Relaxed crystal structures

AgGa2AsSe2 (I-4m2), relaxed in r2SCAN:
{"group": "I-4m2", "cell": {"a": 3.983, "c": 18.318}, "sites": [["Ag", "2a", 0, 0, 0], ["Ga", "4e", 0, 0, 0.3271], ["As", "2c", 0, 0.5, 0.25], ["Se", "4f", 0, 0.5, 0.595]]}

Cu2Ga2Se3S (C2), relaxed in r2SCAN:
{"group": "C2", "cell": {"a": 12.236, "b": 5.542, "c": 5.526, "beta": 116.53}, "sites": [["Cu", "4c", 0.1177, 0, 0.8518], ["Ga", "4c", 0.1232, 0.4804, 0.3787], ["Se", "2a", 0, 0.7396, 0], ["Se", "4c", 0.2502, 0.735, 0.7568], ["S", "2b", 0, 0.2409, 0.5]]}

AgZn2GaSe4 (I-4), relaxed in r2SCAN:
{"group": "I-4", "cell": {"a": 5.737, "c": 11.557}, "sites": [["Ag", "2a", 0, 0, 0], ["Zn", "2b", 0, 0, 0.5], ["Ga", "2c", 0, 0.5, 0.25], ["Zn", "2d", 0, 0.5, 0.75], ["Se", "8g", 0.2588, 0.2657, 0.1306]]}
